Relaxed structures from a DFT study of N2 adsorbed on bare CoSi2(111), ending in a Si-Co-Si trilayer

They can include metastable forms and reference structures, such as a clean host or a free molecule. Learned potentials proposed many of the starting structures, and made any amorphous part.

A slab (Co27N2Si54), relaxed in rev-vdW-DF2 with the first 27 atoms held:
83
Lattice="11.3464 0 0 -5.6732 9.8263 0 0 0 25.195" pbc="T T F"
Si 0 0 5.039
Si 3.782 0 5.039
Si 7.564 0 5.039
Si -1.891 3.275 5.039
Si 1.891 3.275 5.039
Si 5.673 3.275 5.039
Si -3.782 6.551 5.039
Si 0 6.551 5.039
Si 3.782 6.551 5.039
Co 0 2.184 5.811
Co 3.782 2.184 5.811
Co 7.565 2.184 5.811
Co -1.891 5.459 5.811
Co 1.891 5.459 5.811
Co 5.673 5.459 5.811
Co -3.782 8.735 5.811
Co 0 8.735 5.811
Co 3.782 8.735 5.811
Si 1.891 1.091 6.583
Si 5.673 1.091 6.583
Si 9.455 1.091 6.583
Si 0 4.367 6.583
Si 3.782 4.367 6.583
Si 7.564 4.367 6.583
Si -1.891 7.642 6.583
Si 1.891 7.642 6.583
Si 5.673 7.642 6.583
Si 0.003 2.21 8.113
Si 3.785 2.183 8.095
Si 7.565 2.183 8.095
Si -1.888 5.458 8.092
Si 1.893 5.457 8.092
Si 5.675 5.456 8.095
Si -3.755 8.718 8.113
Si 0.002 8.732 8.092
Si 3.76 8.717 8.113
Co 1.895 1.089 8.901
Co 5.676 1.087 8.9
Co 9.457 1.09 8.9
Co 3.783 4.366 8.901
Co 7.569 4.366 8.9
Co 5.677 7.639 8.901
Co 0.004 4.403 8.96
Co -1.855 7.621 8.961
Co 1.861 7.621 8.96
Si -1.889 3.273 9.715
Si 1.896 3.272 9.716
Si 5.677 3.273 9.698
Si -3.78 6.547 9.716
Si 3.787 6.547 9.716
Si -5.67 9.824 9.702
Si -1.887 9.825 9.716
Si 1.894 9.825 9.715
Si 0.004 6.548 9.827
Si 1.898 1.088 11.213
Si 5.679 1.115 11.196
Si 9.46 1.088 11.212
Si 3.812 4.349 11.197
Si 7.546 4.349 11.196
Si 5.679 7.637 11.213
Si 0.006 4.399 11.287
Si -1.854 7.62 11.288
Si 1.866 7.62 11.287
Co -1.883 3.265 12.024
Co 1.892 3.266 12.026
Co 5.678 3.272 12.02
Co -3.781 6.554 12.026
Co 3.79 6.554 12.026
Co -5.669 9.823 12.012
Co -1.894 9.822 12.026
Co 1.903 9.823 12.025
Co 0.003 6.548 12.465
Si 0.001 2.158 12.707
Si 3.789 2.185 12.722
Si 7.562 2.184 12.721
Si -2.016 5.381 12.7
Si 2.02 5.384 12.7
Si 5.675 5.451 12.721
Si -3.8 8.744 12.708
Si 3.804 8.744 12.707
Si 0.004 8.88 12.701
N 0 6.548 14.274
N -0.001 6.548 15.397

A slab (Co27N2Si54), relaxed in vdW-DF2 with the first 27 atoms held:
83
Lattice="11.6053 0 0 -5.8027 10.0505 0 0 0 25.77" pbc="T T F"
Si 0 0 5.154
Si 3.869 0 5.154
Si 7.737 0 5.154
Si -1.934 3.35 5.154
Si 1.934 3.35 5.154
Si 5.802 3.35 5.154
Si -3.869 6.7 5.154
Si 0 6.7 5.154
Si 3.869 6.7 5.154
Co 0 2.234 5.944
Co 3.869 2.234 5.944
Co 7.737 2.234 5.944
Co -1.934 5.584 5.944
Co 1.934 5.584 5.944
Co 5.802 5.584 5.944
Co -3.869 8.934 5.944
Co 0 8.934 5.944
Co 3.869 8.934 5.944
Si 1.934 1.116 6.733
Si 5.802 1.116 6.733
Si 9.671 1.116 6.733
Si 0 4.466 6.733
Si 3.869 4.466 6.733
Si 7.737 4.466 6.733
Si -1.934 7.817 6.733
Si 1.934 7.817 6.733
Si 5.802 7.817 6.733
Si 3.871 2.231 8.274
Si 7.741 2.231 8.273
Si 0.004 2.264 8.293
Si -1.932 5.581 8.271
Si 1.94 5.58 8.27
Si 5.806 5.582 8.274
Si -3.836 8.915 8.294
Si 0.004 8.933 8.271
Si 3.844 8.914 8.293
Co 1.936 1.112 9.106
Co 5.806 1.114 9.106
Co 9.677 1.113 9.106
Co 3.872 4.465 9.107
Co 7.741 4.465 9.106
Co 5.807 7.817 9.106
Co 0.005 4.506 9.175
Co -1.893 7.793 9.176
Co 1.902 7.793 9.175
Si 3.871 0.002 9.95
Si 7.743 0.002 9.949
Si 1.942 3.342 9.949
Si 5.807 3.347 9.933
Si 9.672 3.344 9.949
Si 3.879 6.697 9.949
Si 7.737 6.697 9.95
Si -5.798 10.048 9.95
Si 0.006 6.697 10.1
Si 1.945 1.112 11.477
Si 5.812 1.139 11.458
Si 9.68 1.112 11.477
Si 3.901 4.448 11.46
Si 7.723 4.448 11.458
Si 5.812 7.81 11.477
Si 0.009 4.509 11.564
Si -1.884 7.788 11.566
Si 1.903 7.788 11.564
Co -1.92 3.339 12.306
Co 1.935 3.339 12.306
Co 5.811 3.345 12.298
Co -3.863 6.705 12.306
Co 3.878 6.705 12.306
Co -5.795 10.046 12.308
Co -1.936 10.044 12.307
Co 1.951 10.044 12.306
Co 0.007 6.697 12.79
Si 0.003 2.201 13.026
Si 3.876 2.235 13.034
Si 7.737 2.233 13.034
Si -2.082 5.492 13.026
Si 2.088 5.495 13.025
Si 5.805 5.577 13.034
Si -3.891 8.947 13.027
Si 3.898 8.948 13.026
Si 0.006 9.108 13.027
N 0.003 6.699 14.669
N 0.002 6.701 15.79

A slab (Co27N2Si54), relaxed in RPBE with the first 27 atoms held:
83
Lattice="11.4353 0 0 -5.7177 9.9033 0 0 0 25.3925" pbc="T T F"
Si 0 0 5.079
Si 3.812 0 5.079
Si 7.624 0 5.079
Si -1.905 3.301 5.079
Si 1.905 3.301 5.079
Si 5.717 3.301 5.079
Si -3.812 6.602 5.079
Si 0 6.602 5.079
Si 3.812 6.602 5.079
Co 0 2.201 5.856
Co 3.812 2.201 5.856
Co 7.624 2.201 5.856
Co -1.906 5.502 5.856
Co 1.905 5.502 5.856
Co 5.717 5.502 5.856
Co -3.812 8.803 5.856
Co 0 8.803 5.856
Co 3.812 8.803 5.856
Si 1.905 1.1 6.635
Si 5.717 1.1 6.635
Si 9.529 1.1 6.635
Si 0 4.401 6.635
Si 3.812 4.401 6.635
Si 7.624 4.401 6.635
Si -1.906 7.702 6.635
Si 1.905 7.702 6.635
Si 5.717 7.702 6.635
Si 0.003 2.229 8.178
Si 3.816 2.2 8.159
Si 7.624 2.2 8.159
Si -1.904 5.5 8.155
Si 1.909 5.5 8.154
Si 5.72 5.498 8.159
Si -3.783 8.786 8.178
Si 0.002 8.802 8.155
Si 3.789 8.786 8.178
Co 1.911 1.099 8.968
Co 5.721 1.096 8.968
Co 9.531 1.099 8.967
Co 0.004 4.439 9.031
Co 3.813 4.4 8.969
Co 7.628 4.4 8.968
Co -1.867 7.68 9.031
Co 1.875 7.68 9.031
Co 5.722 7.698 8.968
Si 3.816 0 9.782
Si 7.626 0 9.782
Si -1.905 3.298 9.782
Si 1.912 3.297 9.782
Si 5.721 3.299 9.768
Si -3.809 6.598 9.782
Si 3.818 6.598 9.782
Si -5.714 9.901 9.765
Si 0.005 6.599 9.896
Si 1.915 1.098 11.297
Si 5.724 1.125 11.283
Si 9.534 1.097 11.297
Si 3.843 4.383 11.283
Si 7.606 4.383 11.283
Si 5.724 7.695 11.297
Si 0.007 4.437 11.376
Si -1.864 7.678 11.377
Si 1.878 7.678 11.376
Co -1.897 3.293 12.109
Co 1.907 3.294 12.111
Co 5.723 3.297 12.107
Co -3.808 6.604 12.111
Co 3.818 6.604 12.111
Co -5.713 9.9 12.09
Co -1.907 9.899 12.111
Co 1.916 9.899 12.109
Co 0.004 6.599 12.605
Si 0.003 2.174 12.769
Si 3.819 2.202 12.789
Si 7.623 2.201 12.788
Si -2.022 5.429 12.769
Si 2.028 5.431 12.769
Si 5.72 5.495 12.789
Si -3.83 8.813 12.769
Si 3.836 8.813 12.769
Si 0.004 8.939 12.769
N 0.003 6.6 14.44
N 0.002 6.6 15.565
